Relaxed structures: Pm-3m ScAl3(110) on F-43m LiAlGe(110)

1 cell of ScAl3(110) on 1 of LiAlGe(110), with [001] along [1-10]; the film is strained by +3.2% and +3.2% in the plane and −1.2% along its normal. The learned potential PET-MAD placed the film on the substrate, for up to three pairs of terminations. DFT then relaxed up to 6 Å on each side of the interface, with the rest of the substrate held and the rest of the film rigid, and the same atoms of each slab alone.

The interface (23 Al, 11 Ge, 11 Li and 4 Sc atoms), relaxed in r2SCAN+rVV10:
49
Lattice="4.2082 0 0 0 5.9513 0 0 0 48" pbc="T T F"
Li 4.207 5.789 7.339
Ge 2.103 1.437 7.56
Al 4.208 2.587 8.12
Al 2.105 0.063 9.704
Ge 0.001 4.513 9.746
Li 2.104 3.006 9.805
Ge 2.104 1.478 11.889
Al 0 2.965 11.862
Li 0.001 5.945 11.872
Al 2.104 0 13.972
Li 2.104 2.976 13.972
Ge 0 4.463 13.972
Li 0 0 16.076
Ge 2.104 1.488 16.076
Al 0 2.976 16.076
Al 2.104 0 18.18
Li 2.104 2.976 18.18
Ge 0 4.463 18.18
Li 0 0 20.284
Ge 2.104 1.488 20.284
Al 0 2.976 20.284
Al 2.104 0 22.389
Li 2.104 2.976 22.389
Ge 0 4.463 22.389
Ge 2.104 1.49 24.498
Al 0 2.978 24.5
Li 0 5.942 24.495
Li 2.103 2.981 26.578
Ge 4.207 4.464 26.621
Al 2.103 5.926 26.587
Ge 2.103 1.468 28.663
Al 4.207 2.89 28.698
Li 4.207 5.659 29.02
Sc 2.103 3.395 30.779
Al 2.103 0.396 30.922
Al 4.207 1.98 32.227
Al 4.207 4.953 32.16
Sc 2.103 0.514 33.687
Al 2.103 3.49 33.665
Al 4.207 2.017 35.065
Al 4.207 4.976 35.058
Al 2.103 0.528 36.52
Sc 2.103 3.504 36.543
Al 0.001 2.016 37.953
Al 0 4.994 37.952
Sc 2.103 0.527 39.363
Al 2.101 3.504 39.601
Al 0.001 2.096 40.706
Al 0.001 4.907 40.707

The slab of F-43m LiAlGe(110) alone (11 Al, 11 Ge and 11 Li atoms), relaxed in r2SCAN+rVV10:
33
Lattice="4.2082 0 0 0 5.9513 0 0 0 35.84" pbc="T T F"
Li 4.207 5.789 7.072
Ge 2.103 1.437 7.293
Al 4.208 2.587 7.853
Al 2.105 0.063 9.438
Li 2.104 3.006 9.538
Ge 0.001 4.513 9.479
Ge 2.104 1.478 11.622
Al 0 2.965 11.595
Li 0.001 5.945 11.605
Al 2.104 0 13.705
Li 2.104 2.976 13.705
Ge 0 4.463 13.705
Li 0 0 15.809
Ge 2.104 1.488 15.809
Al 0 2.976 15.809
Al 2.104 0 17.913
Li 2.104 2.976 17.913
Ge 0 4.463 17.913
Li 0 0 20.017
Ge 2.104 1.488 20.017
Al 0 2.976 20.017
Al 2.104 0 22.122
Li 2.104 2.976 22.122
Ge 0 4.463 22.122
Ge 2.104 1.477 24.223
Al 0 2.962 24.225
Li 0 5.934 24.231
Li 2.103 3.007 26.279
Al 2.103 0.046 26.39
Ge 4.207 4.511 26.374
Al 4.207 2.6 28.009
Ge 2.103 1.429 28.564
Li 4.207 5.784 28.785

The strained slab of Pm-3m ScAl3(110) alone (12 Al and 4 Sc atoms), relaxed in r2SCAN+rVV10:
16
Lattice="4.2082 0 0 0 5.9513 0 0 0 23.04" pbc="T T F"
Al 2.104 0.533 6.553
Sc 2.104 3.509 6.571
Al 0 2.006 7.912
Al 0 5.011 7.912
Sc 2.105 0.532 9.448
Al 2.104 3.507 9.424
Al 0.001 2.033 10.807
Al 0.001 4.98 10.807
Al 2.105 0.53 12.275
Sc 2.105 3.506 12.298
Al 0.003 2.018 13.708
Al 0.002 4.995 13.707
Sc 2.105 0.529 15.117
Al 2.103 3.505 15.356
Al 0.003 2.098 16.461
Al 0.003 4.909 16.462

The interface (23 Al, 11 Ge, 11 Li and 4 Sc atoms), relaxed in r2SCAN+rVV10:
49
Lattice="4.2082 0 0 0 5.9513 0 0 0 48" pbc="T T F"
Li 4.207 5.789 7.43
Ge 2.103 1.437 7.651
Al 4.208 2.587 8.211
Al 2.105 0.063 9.796
Ge 0.001 4.513 9.837
Li 2.104 3.006 9.896
Ge 2.104 1.478 11.98
Al 0 2.965 11.953
Li 0.001 5.945 11.963
Al 2.104 0 14.063
Li 2.104 2.976 14.063
Ge 0 4.463 14.063
Li 0 0 16.167
Ge 2.104 1.488 16.167
Al 0 2.976 16.167
Al 2.104 0 18.271
Li 2.104 2.976 18.271
Ge 0 4.463 18.271
Li 0 0 20.376
Ge 2.104 1.488 20.376
Al 0 2.976 20.376
Al 2.104 0 22.48
Li 2.104 2.976 22.48
Ge 0 4.463 22.48
Ge 2.104 1.49 24.565
Al 0 2.974 24.601
Li 0.001 5.945 24.584
Al 2.104 5.924 26.623
Li 2.104 2.967 26.665
Ge 0.001 4.461 26.742
Ge 2.105 1.439 28.688
Al 0.001 3.015 28.957
Li 0.001 5.856 28.961
Al 2.105 2.983 30.744
Al 2.105 5.865 30.747
Al 0.001 1.361 32.007
Sc 0.001 4.358 32.034
Al 2.105 2.877 33.485
Al 2.105 5.88 33.488
Sc 0.001 1.414 34.927
Al 0.001 4.377 34.904
Al 2.105 2.889 36.382
Al 2.105 5.875 36.383
Sc 0 4.383 37.749
Al 0 1.407 37.8
Al 2.105 2.919 39.299
Al 2.106 5.853 39.299
Sc 4.207 1.411 40.64
Al 0 4.388 40.638

The strained slab of Pm-3m ScAl3(110) alone (12 Al and 4 Sc atoms), relaxed in r2SCAN+rVV10:
16
Lattice="4.2082 0 0 0 5.9513 0 0 0 23.04" pbc="T T F"
Al 2.108 2.821 6.571
Al 2.108 5.937 6.569
Al 0.003 1.404 7.687
Sc 0.003 4.38 7.9
Al 2.108 2.889 9.318
Al 2.108 5.87 9.318
Sc 0.004 1.404 10.737
Al 0.004 4.38 10.734
Al 2.108 2.887 12.205
Al 2.109 5.873 12.207
Al 0.003 1.405 13.623
Sc 0.003 4.38 13.573
Al 2.108 2.917 15.122
Al 2.109 5.851 15.122
Sc 0.002 1.409 16.463
Al 0.003 4.386 16.461
